Relaxed structures: Pm-3m NbRh3(110) on P63/mmc InSe(0001)

4 cells of NbRh3(110) on 6 of InSe(0001), with [001] along [11-20]; the film is strained by +4.3% and −4.2% in the plane and −0.4% along its normal. The learned potential PET-MAD placed the film on the substrate, for up to three pairs of terminations. DFT then relaxed up to 6 Å on each side of the interface, with the rest of the substrate held and the rest of the film rigid, and the same atoms of each slab alone.

The interface (36 In, 20 Nb, 60 Rh and 36 Se atoms), relaxed in r2SCAN+rVV10:
152
Lattice="4.0256 0 0 0 20.9178 0 0 0 50.4" pbc="T T F"
Se 0.006 2.33 7.018
Se 2.019 5.816 7.018
Se 0.006 9.303 7.018
Se 2.019 12.789 7.018
Se 0.006 16.275 7.018
Se 2.019 19.762 7.018
In 2.019 1.17 8.287
In 0.006 4.656 8.287
In 2.019 8.142 8.287
In 0.006 11.629 8.287
In 2.019 15.115 8.287
In 0.006 18.601 8.287
In 2.013 1.162 11.085
In 0 4.648 11.085
In 2.013 8.135 11.085
In 0 11.621 11.085
In 2.013 15.107 11.085
In 0 18.594 11.085
Se 0 2.324 12.353
Se 2.013 5.811 12.353
Se 0 9.297 12.353
Se 2.013 12.783 12.353
Se 0 16.269 12.353
Se 2.013 19.756 12.353
Se 2.013 1.162 15.482
Se 0 4.648 15.482
Se 2.013 8.135 15.482
Se 0 11.621 15.482
Se 2.013 15.107 15.482
Se 0 18.594 15.482
In 0 2.324 16.75
In 2.013 5.811 16.75
In 0 9.297 16.75
In 2.013 12.783 16.75
In 0 16.269 16.75
In 2.013 19.756 16.75
In 0 2.324 19.541
In 2.013 5.811 19.541
In 0 9.297 19.541
In 2.013 12.783 19.541
In 0 16.269 19.541
In 2.013 19.756 19.541
Se 2.013 1.162 20.808
Se 0 4.648 20.808
Se 2.013 8.135 20.808
Se 0 11.621 20.808
Se 2.013 15.107 20.808
Se 0 18.594 20.808
Se 0 2.324 23.937
Se 2.013 5.811 23.937
Se 0 9.297 23.937
Se 2.013 12.783 23.937
Se 0 16.269 23.937
Se 2.013 19.756 23.937
In 2.011 8.107 25.136
In 0.002 18.566 25.136
In 2.026 1.195 25.233
In 4.012 11.654 25.235
In 4.002 4.602 25.293
In 2.036 15.061 25.293
In 1.892 4.097 27.462
In 0.119 14.551 27.463
In 1.585 9.101 27.727
In 0.415 19.556 27.731
In 2.578 0.877 28.061
In 3.456 11.336 28.066
Se 3.107 6.199 28.818
Se 2.941 16.66 28.816
Se 0.149 2.704 29.502
Se 1.864 13.169 29.508
Rh 0.879 0.324 30.049
Rh 1.075 5.125 30.013
Rh 1.141 10.784 30.047
Rh 0.947 15.588 30.013
Se 1.045 8.343 30.339
Se 0.977 18.802 30.339
Rh 3.035 3.967 31.443
Nb 3.053 6.504 31.415
Rh 3.011 14.427 31.442
Nb 2.994 16.964 31.416
Rh 3.064 9.297 31.469
Rh 2.983 19.756 31.47
Nb 2.916 1.42 31.551
Nb 3.13 11.879 31.551
Rh 1.062 5.34 32.704
Rh 0.959 15.799 32.704
Rh 0.96 0.141 32.771
Rh 1.027 2.743 32.837
Rh 1.041 7.959 32.812
Rh 1.061 10.601 32.77
Rh 0.994 13.202 32.836
Rh 0.98 18.418 32.812
Rh 3.013 1.389 34.15
Rh 3.05 6.614 34.109
Rh 3.034 11.848 34.149
Rh 2.997 17.073 34.109
Nb 3.026 4.004 34.163
Nb 3.046 9.232 34.174
Nb 3.021 14.463 34.163
Nb 3.001 19.691 34.175
Rh 0.998 0.083 35.506
Rh 1.012 2.696 35.51
Rh 1.021 5.315 35.483
Rh 1.02 7.928 35.496
Rh 1.023 10.542 35.506
Rh 1.009 13.155 35.509
Rh 1 15.774 35.483
Rh 1.002 18.387 35.497
Nb 3.023 1.382 36.86
Rh 3.023 3.997 36.86
Nb 3.023 6.612 36.86
Rh 3.023 9.226 36.86
Nb 3.023 11.841 36.86
Rh 3.023 14.456 36.86
Nb 3.023 17.071 36.86
Rh 3.023 19.685 36.86
Rh 1.011 0.073 38.199
Rh 1.01 2.687 38.199
Rh 1.011 5.302 38.199
Rh 1.01 7.917 38.199
Rh 1.011 10.532 38.199
Rh 1.01 13.146 38.199
Rh 1.011 15.761 38.199
Rh 1.01 18.375 38.199
Rh 3.024 1.385 39.544
Rh 3.024 6.614 39.544
Rh 3.024 11.844 39.544
Rh 3.024 17.073 39.544
Nb 3.022 3.997 39.602
Nb 3.022 9.227 39.602
Nb 3.022 14.456 39.602
Nb 3.022 19.686 39.602
Rh 1.012 0.083 40.879
Rh 1.011 2.712 40.931
Rh 1.012 5.312 40.879
Rh 1.011 7.941 40.931
Rh 1.012 10.541 40.879
Rh 1.011 13.171 40.931
Rh 1.012 15.771 40.879
Rh 1.011 18.4 40.931
Nb 3.02 1.462 42.196
Rh 3.025 4.045 42.216
Nb 3.02 6.692 42.196
Rh 3.025 9.275 42.216
Nb 3.02 11.921 42.196
Rh 3.025 14.504 42.216
Nb 3.02 17.151 42.196
Rh 3.025 19.734 42.216
Rh 1.012 0.572 43.419
Rh 1.012 5.802 43.419
Rh 1.012 11.031 43.419
Rh 1.012 16.261 43.419

The strained slab of Pm-3m NbRh3(110) alone (20 Nb and 60 Rh atoms), relaxed in r2SCAN+rVV10:
80
Lattice="4.0256 0 0 0 20.9178 0 0 0 26.88" pbc="T T F"
Rh 1.015 0.544 6.852
Rh 1.015 5.773 6.852
Rh 1.015 11.003 6.852
Rh 1.015 16.232 6.852
Nb 3.023 1.457 8.081
Rh 3.024 4.048 8.082
Nb 3.023 6.687 8.081
Rh 3.024 9.278 8.082
Nb 3.023 11.916 8.081
Rh 3.024 14.507 8.082
Nb 3.023 17.146 8.081
Rh 3.024 19.736 8.082
Rh 1.011 0.088 9.405
Rh 1.011 2.715 9.354
Rh 1.011 5.318 9.405
Rh 1.011 7.944 9.354
Rh 1.011 10.547 9.405
Rh 1.011 13.174 9.354
Rh 1.011 15.776 9.405
Rh 1.011 18.403 9.354
Rh 3.024 1.409 10.75
Nb 3.023 4.018 10.704
Rh 3.024 6.639 10.75
Nb 3.023 9.247 10.704
Rh 3.024 11.868 10.75
Nb 3.023 14.477 10.704
Rh 3.024 17.098 10.75
Nb 3.023 19.706 10.704
Rh 1.011 0.086 12.1
Rh 1.011 2.699 12.09
Rh 1.011 5.315 12.1
Rh 1.011 7.929 12.09
Rh 1.011 10.544 12.1
Rh 1.011 13.158 12.09
Rh 1.011 15.774 12.1
Rh 1.011 18.387 12.09
Nb 3.024 1.391 13.443
Rh 3.024 4.006 13.443
Nb 3.024 6.621 13.443
Rh 3.024 9.236 13.443
Nb 3.024 11.85 13.443
Rh 3.024 14.465 13.443
Nb 3.024 17.08 13.443
Rh 3.024 19.695 13.443
Rh 1.011 0.082 14.782
Rh 1.01 2.696 14.782
Rh 1.011 5.311 14.782
Rh 1.01 7.926 14.782
Rh 1.011 10.541 14.782
Rh 1.01 13.155 14.782
Rh 1.011 15.77 14.782
Rh 1.01 18.385 14.782
Rh 3.025 1.394 16.127
Rh 3.025 6.623 16.127
Rh 3.025 11.853 16.127
Rh 3.025 17.082 16.127
Nb 3.022 4.006 16.185
Nb 3.022 9.236 16.185
Nb 3.022 14.465 16.185
Nb 3.022 19.695 16.185
Rh 1.012 0.092 17.462
Rh 1.011 2.721 17.514
Rh 1.012 5.321 17.462
Rh 1.011 7.95 17.514
Rh 1.012 10.551 17.462
Rh 1.011 13.18 17.514
Rh 1.012 15.78 17.462
Rh 1.011 18.409 17.514
Nb 3.02 1.471 18.779
Rh 3.026 4.054 18.799
Nb 3.02 6.701 18.779
Rh 3.026 9.284 18.799
Nb 3.02 11.93 18.779
Rh 3.026 14.513 18.799
Nb 3.02 17.16 18.779
Rh 3.026 19.743 18.799
Rh 1.012 0.581 20.002
Rh 1.012 5.811 20.002
Rh 1.012 11.04 20.002
Rh 1.012 16.27 20.002

The interface (36 In, 20 Nb, 60 Rh and 36 Se atoms), relaxed in r2SCAN+rVV10:
152
Lattice="4.0256 0 0 0 20.9178 0 0 0 50.4" pbc="T T F"
Se 0.006 2.33 7.095
Se 2.019 5.816 7.095
Se 0.006 9.303 7.095
Se 2.019 12.789 7.095
Se 0.006 16.275 7.095
Se 2.019 19.762 7.095
In 2.019 1.17 8.364
In 0.006 4.656 8.364
In 2.019 8.142 8.364
In 0.006 11.629 8.364
In 2.019 15.115 8.364
In 0.006 18.601 8.364
In 2.013 1.162 11.162
In 0 4.648 11.162
In 2.013 8.135 11.162
In 0 11.621 11.162
In 2.013 15.107 11.162
In 0 18.594 11.162
Se 0 2.324 12.429
Se 2.013 5.811 12.429
Se 0 9.297 12.429
Se 2.013 12.783 12.429
Se 0 16.269 12.429
Se 2.013 19.756 12.429
Se 2.013 1.162 15.559
Se 0 4.648 15.559
Se 2.013 8.135 15.559
Se 0 11.621 15.559
Se 2.013 15.107 15.559
Se 0 18.594 15.559
In 0 2.324 16.826
In 2.013 5.811 16.826
In 0 9.297 16.826
In 2.013 12.783 16.826
In 0 16.269 16.826
In 2.013 19.756 16.826
In 0 2.324 19.617
In 2.013 5.811 19.617
In 0 9.297 19.617
In 2.013 12.783 19.617
In 0 16.269 19.617
In 2.013 19.756 19.617
Se 2.013 1.162 20.885
Se 0 4.648 20.885
Se 2.013 8.135 20.885
Se 0 11.621 20.885
Se 2.013 15.107 20.885
Se 0 18.594 20.885
Se 0 2.324 24.014
Se 2.013 5.811 24.014
Se 0 9.297 24.014
Se 2.013 12.783 24.014
Se 0 16.269 24.014
Se 2.013 19.756 24.014
In 2.02 1.187 25.206
In 2.018 8.085 25.187
In 4.021 18.587 25.221
In 3.983 11.605 25.254
In 2.03 15.123 25.281
In 4.024 4.698 25.589
In 2.396 8.535 27.926
In 1.484 1.122 27.952
In 0.191 12.284 27.964
In 1.486 14.837 28.016
In 3.703 18.548 27.972
In 0.931 4.591 28.822
Se 0.396 9.806 29.15
Se 3.546 16.222 29.174
Se 1.668 19.691 29.305
Se 3.518 1.97 29.523
Se 2.573 6.909 30.126
Se 2.512 12.725 30.177
Rh 0.409 3.358 31.348
Rh 0.483 5.949 31.284
Rh 0.337 0.731 31.446
Rh 0.222 8.605 31.408
Rh 0.287 11.208 31.39
Rh 0.342 13.87 31.426
Rh 0.466 19.06 31.393
Rh 0.242 16.446 31.476
Nb 2.35 2.064 32.64
Rh 2.386 4.693 32.704
Nb 2.31 7.321 32.75
Rh 2.298 9.913 32.732
Nb 2.345 17.758 32.662
Nb 2.305 12.524 32.776
Rh 2.327 15.134 32.773
Rh 2.345 20.374 32.769
Rh 0.337 3.379 34.038
Rh 0.336 5.987 34.048
Rh 0.321 0.762 34.094
Rh 0.318 8.6 34.072
Rh 0.307 11.219 34.073
Rh 0.323 13.833 34.095
Rh 0.338 16.455 34.096
Rh 0.322 19.056 34.057
Rh 2.352 2.071 35.402
Nb 2.343 4.667 35.363
Rh 2.342 7.288 35.422
Nb 2.323 9.911 35.399
Rh 2.332 12.532 35.438
Nb 2.333 15.168 35.4
Rh 2.349 17.768 35.413
Nb 2.341 20.376 35.385
Rh 0.326 0.764 36.764
Rh 0.326 3.379 36.764
Rh 0.326 5.993 36.764
Rh 0.326 8.608 36.764
Rh 0.326 11.223 36.764
Rh 0.326 13.838 36.764
Rh 0.326 16.452 36.764
Rh 0.326 19.067 36.764
Nb 2.339 2.071 38.123
Rh 2.339 4.686 38.123
Nb 2.339 7.301 38.123
Rh 2.339 9.915 38.123
Nb 2.339 12.53 38.123
Rh 2.339 15.145 38.123
Nb 2.339 17.76 38.123
Rh 2.339 20.374 38.123
Rh 0.326 0.762 39.479
Rh 0.327 3.377 39.477
Rh 0.326 5.992 39.479
Rh 0.327 8.606 39.477
Rh 0.326 11.221 39.479
Rh 0.327 13.835 39.477
Rh 0.326 16.451 39.479
Rh 0.327 19.065 39.477
Rh 2.338 2.068 40.84
Nb 2.336 4.686 40.837
Rh 2.338 7.298 40.84
Nb 2.336 9.915 40.837
Rh 2.338 12.527 40.84
Nb 2.336 15.145 40.837
Rh 2.338 17.757 40.84
Nb 2.336 20.374 40.837
Rh 0.326 0.767 42.267
Rh 0.324 3.371 42.265
Rh 0.326 5.996 42.267
Rh 0.324 8.6 42.265
Rh 0.326 11.226 42.267
Rh 0.324 13.83 42.265
Rh 0.326 16.455 42.267
Rh 0.324 19.059 42.265
Nb 2.338 2.072 43.352
Rh 2.338 4.681 43.426
Nb 2.338 7.301 43.352
Rh 2.338 9.911 43.426
Nb 2.338 12.53 43.352
Rh 2.338 15.14 43.426
Nb 2.338 17.76 43.352
Rh 2.338 20.37 43.426

The strained slab of Pm-3m NbRh3(110) alone (20 Nb and 60 Rh atoms), relaxed in r2SCAN+rVV10:
80
Lattice="4.0256 0 0 0 20.9178 0 0 0 25.6" pbc="T T F"
Rh 0.226 0.798 6.812
Rh 0.225 3.384 6.812
Rh 0.226 6.028 6.812
Rh 0.225 8.613 6.812
Rh 0.226 11.257 6.812
Rh 0.225 13.843 6.812
Rh 0.226 16.486 6.812
Rh 0.225 19.072 6.812
Nb 2.237 2.091 7.991
Nb 2.237 7.32 7.991
Nb 2.238 12.55 7.991
Nb 2.237 17.779 7.991
Rh 2.239 4.705 8.108
Rh 2.239 9.935 8.108
Rh 2.239 15.164 8.108
Rh 2.239 20.393 8.108
Rh 0.226 0.785 9.416
Rh 0.225 3.396 9.415
Rh 0.226 6.015 9.416
Rh 0.225 8.626 9.415
Rh 0.225 11.244 9.416
Rh 0.225 13.855 9.416
Rh 0.226 16.474 9.416
Rh 0.226 19.084 9.416
Rh 2.238 2.091 10.755
Nb 2.238 4.706 10.753
Rh 2.238 7.32 10.755
Nb 2.238 9.935 10.753
Rh 2.238 12.55 10.755
Nb 2.238 15.165 10.753
Rh 2.238 17.779 10.755
Nb 2.237 20.394 10.752
Rh 0.225 0.783 12.104
Rh 0.225 3.398 12.104
Rh 0.225 6.013 12.104
Rh 0.225 8.628 12.104
Rh 0.225 11.242 12.104
Rh 0.225 13.857 12.104
Rh 0.225 16.472 12.104
Rh 0.225 19.087 12.104
Nb 2.238 2.091 13.464
Rh 2.238 4.705 13.464
Nb 2.238 7.32 13.464
Rh 2.238 9.935 13.464
Nb 2.238 12.55 13.464
Rh 2.238 15.164 13.464
Nb 2.238 17.779 13.464
Rh 2.238 20.394 13.464
Rh 0.225 0.782 14.819
Rh 0.226 3.396 14.818
Rh 0.225 6.011 14.819
Rh 0.226 8.625 14.818
Rh 0.225 11.241 14.819
Rh 0.226 13.855 14.818
Rh 0.225 16.47 14.819
Rh 0.226 19.084 14.818
Rh 2.238 2.088 16.181
Nb 2.235 4.705 16.178
Rh 2.238 7.317 16.181
Nb 2.235 9.935 16.178
Rh 2.238 12.547 16.181
Nb 2.235 15.164 16.178
Rh 2.238 17.776 16.181
Nb 2.235 20.394 16.178
Rh 0.225 0.786 17.608
Rh 0.223 3.39 17.606
Rh 0.225 6.016 17.608
Rh 0.223 8.62 17.606
Rh 0.225 11.245 17.608
Rh 0.223 13.849 17.606
Rh 0.225 16.475 17.608
Rh 0.223 19.079 17.606
Nb 2.237 2.091 18.693
Nb 2.237 7.321 18.693
Nb 2.237 12.55 18.693
Nb 2.237 17.779 18.693
Rh 2.237 4.701 18.766
Rh 2.237 9.93 18.766
Rh 2.237 15.16 18.766
Rh 2.237 20.389 18.766

The interface (36 In, 20 Nb, 60 Rh and 36 Se atoms), relaxed in r2SCAN+rVV10:
152
Lattice="4.0256 0 0 0 20.9178 0 0 0 50.4" pbc="T T F"
Se 0.006 2.33 6.994
Se 2.019 5.816 6.994
Se 0.006 9.303 6.994
Se 2.019 12.789 6.994
Se 0.006 16.275 6.994
Se 2.019 19.762 6.994
In 2.019 1.17 8.263
In 0.006 4.656 8.263
In 2.019 8.142 8.263
In 0.006 11.629 8.263
In 2.019 15.115 8.263
In 0.006 18.601 8.263
In 2.013 1.162 11.061
In 0 4.648 11.061
In 2.013 8.135 11.061
In 0 11.621 11.061
In 2.013 15.107 11.061
In 0 18.594 11.061
Se 0 2.324 12.328
Se 2.013 5.811 12.328
Se 0 9.297 12.328
Se 2.013 12.783 12.328
Se 0 16.269 12.328
Se 2.013 19.756 12.328
Se 2.013 1.162 15.457
Se 0 4.648 15.457
Se 2.013 8.135 15.457
Se 0 11.621 15.457
Se 2.013 15.107 15.457
Se 0 18.594 15.457
In 0 2.324 16.725
In 2.013 5.811 16.725
In 0 9.297 16.725
In 2.013 12.783 16.725
In 0 16.269 16.725
In 2.013 19.756 16.725
In 0 2.324 19.516
In 2.013 5.811 19.516
In 0 9.297 19.516
In 2.013 12.783 19.516
In 0 16.269 19.516
In 2.013 19.756 19.516
Se 2.013 1.162 20.784
Se 0 4.648 20.784
Se 2.013 8.135 20.784
Se 0 11.621 20.784
Se 2.013 15.107 20.784
Se 0 18.594 20.784
Se 0 2.324 23.913
Se 2.013 5.811 23.913
Se 0 9.297 23.913
Se 2.013 12.783 23.913
Se 0 16.269 23.913
Se 2.013 19.756 23.913
In 2.014 1.162 25.121
In 2.014 8.134 25.115
In 4.022 11.595 25.125
In 2.014 15.123 25.154
In 0 18.58 25.163
In 0.004 4.694 25.412
In 0.049 12.368 27.739
In 2.053 14.52 27.849
In 2.05 0.796 27.902
In 2.081 8.748 27.861
In 0.057 18.48 28.019
In 0.076 4.819 28.587
Se 0.046 16.043 29.042
Se 0.072 10 29.112
Se 0.04 2.01 29.177
Se 2.101 6.736 29.615
Se 2.067 19.583 29.567
Se 2.105 12.886 30.406
Rh 0.093 3.638 31.285
Rh 0.089 19.312 31.327
Nb 0.091 6.216 31.475
Rh 0.097 8.809 31.516
Nb 0.095 11.345 31.54
Rh 0.092 14.048 31.529
Nb 0.089 0.998 31.6
Nb 0.09 16.667 31.576
Rh 2.105 2.292 32.643
Rh 2.103 4.881 32.705
Rh 2.107 10.121 32.738
Rh 2.106 15.385 32.717
Rh 2.107 17.985 32.671
Rh 2.105 20.596 32.729
Rh 2.106 7.517 32.777
Rh 2.106 12.757 32.861
Nb 0.092 3.597 34.043
Rh 0.093 0.981 34.147
Rh 0.093 6.189 34.089
Nb 0.093 8.806 34.134
Rh 0.094 11.436 34.131
Nb 0.093 19.282 34.09
Nb 0.093 14.069 34.163
Rh 0.093 16.678 34.152
Rh 2.106 2.287 35.464
Rh 2.106 4.891 35.453
Rh 2.106 7.506 35.464
Rh 2.107 10.127 35.483
Rh 2.107 12.75 35.504
Rh 2.106 15.371 35.489
Rh 2.106 17.982 35.468
Rh 2.106 20.588 35.473
Nb 0.093 0.976 36.835
Rh 0.093 3.591 36.835
Nb 0.093 6.205 36.835
Rh 0.093 8.82 36.835
Nb 0.093 11.435 36.835
Rh 0.093 14.049 36.835
Nb 0.093 16.664 36.835
Rh 0.093 19.279 36.835
Rh 2.106 2.283 38.194
Rh 2.106 4.898 38.194
Rh 2.106 7.513 38.194
Rh 2.106 10.127 38.194
Rh 2.106 12.742 38.194
Rh 2.106 15.357 38.194
Rh 2.106 17.971 38.194
Rh 2.106 20.586 38.194
Rh 0.094 0.977 39.531
Rh 0.094 6.206 39.531
Rh 0.094 11.436 39.531
Rh 0.094 16.665 39.531
Nb 0.093 3.591 39.559
Nb 0.093 8.821 39.559
Nb 0.093 14.05 39.559
Nb 0.093 19.28 39.559
Rh 2.106 2.279 40.875
Rh 2.106 4.902 40.872
Rh 2.106 7.509 40.875
Rh 2.106 10.132 40.872
Rh 2.106 12.738 40.875
Rh 2.106 15.361 40.872
Rh 2.106 17.968 40.875
Rh 2.106 20.59 40.872
Rh 0.094 3.592 42.193
Rh 0.094 8.822 42.193
Rh 0.094 14.051 42.193
Rh 0.094 19.281 42.193
Nb 0.095 0.977 42.296
Nb 0.095 6.207 42.296
Nb 0.095 11.436 42.296
Nb 0.095 16.666 42.296
Rh 2.108 2.262 43.466
Rh 2.111 4.912 43.463
Rh 2.108 7.492 43.466
Rh 2.111 10.142 43.463
Rh 2.108 12.721 43.466
Rh 2.111 15.371 43.463
Rh 2.108 17.951 43.466
Rh 2.111 20.601 43.463

The strained slab of Pm-3m NbRh3(110) alone (20 Nb and 60 Rh atoms), relaxed in r2SCAN+rVV10:
80
Lattice="4.0256 0 0 0 20.9178 0 0 0 25.6" pbc="T T F"
Rh 0.104 3.611 6.826
Rh 0.104 8.841 6.826
Rh 0.104 14.07 6.826
Rh 0.104 19.3 6.826
Nb 0.106 0.998 6.921
Nb 0.106 6.227 6.921
Nb 0.106 11.457 6.921
Nb 0.106 16.686 6.921
Rh 2.117 2.303 7.967
Rh 2.118 4.92 7.967
Rh 2.117 7.532 7.967
Rh 2.118 10.149 7.967
Rh 2.117 12.761 7.967
Rh 2.118 15.379 7.967
Rh 2.117 17.991 7.967
Rh 2.118 20.608 7.967
Rh 0.105 0.997 9.408
Nb 0.105 3.612 9.416
Rh 0.105 6.226 9.408
Nb 0.105 8.842 9.416
Rh 0.105 11.456 9.408
Nb 0.105 14.071 9.416
Rh 0.105 16.685 9.408
Nb 0.105 19.301 9.416
Rh 2.118 2.304 10.774
Rh 2.118 4.92 10.774
Rh 2.118 7.533 10.774
Rh 2.118 10.149 10.774
Rh 2.118 12.763 10.774
Rh 2.118 15.379 10.774
Rh 2.118 17.992 10.774
Rh 2.118 20.608 10.774
Nb 0.105 0.998 12.136
Rh 0.105 3.612 12.136
Nb 0.105 6.227 12.136
Rh 0.105 8.842 12.136
Nb 0.105 11.456 12.136
Rh 0.105 14.071 12.136
Nb 0.105 16.686 12.136
Rh 0.105 19.301 12.136
Rh 2.118 2.305 13.496
Rh 2.118 4.92 13.496
Rh 2.118 7.534 13.496
Rh 2.118 10.149 13.496
Rh 2.118 12.764 13.496
Rh 2.118 15.379 13.496
Rh 2.118 17.993 13.496
Rh 2.118 20.608 13.496
Rh 0.106 0.999 14.832
Rh 0.106 6.228 14.832
Rh 0.106 11.457 14.832
Rh 0.106 16.687 14.832
Nb 0.105 3.613 14.861
Nb 0.105 8.843 14.861
Nb 0.105 14.072 14.861
Nb 0.105 19.302 14.861
Rh 2.118 2.301 16.177
Rh 2.118 4.924 16.174
Rh 2.118 7.53 16.177
Rh 2.118 10.153 16.174
Rh 2.118 12.76 16.177
Rh 2.118 15.383 16.174
Rh 2.118 17.989 16.177
Rh 2.118 20.612 16.174
Rh 0.106 3.614 17.495
Rh 0.106 8.844 17.495
Rh 0.106 14.073 17.495
Rh 0.106 19.302 17.495
Nb 0.107 0.999 17.598
Nb 0.107 6.228 17.598
Nb 0.107 11.458 17.598
Nb 0.107 16.687 17.598
Rh 2.12 2.284 18.767
Rh 2.123 4.934 18.765
Rh 2.12 7.513 18.767
Rh 2.123 10.164 18.765
Rh 2.12 12.743 18.767
Rh 2.123 15.393 18.765
Rh 2.12 17.972 18.767
Rh 2.123 20.622 18.765
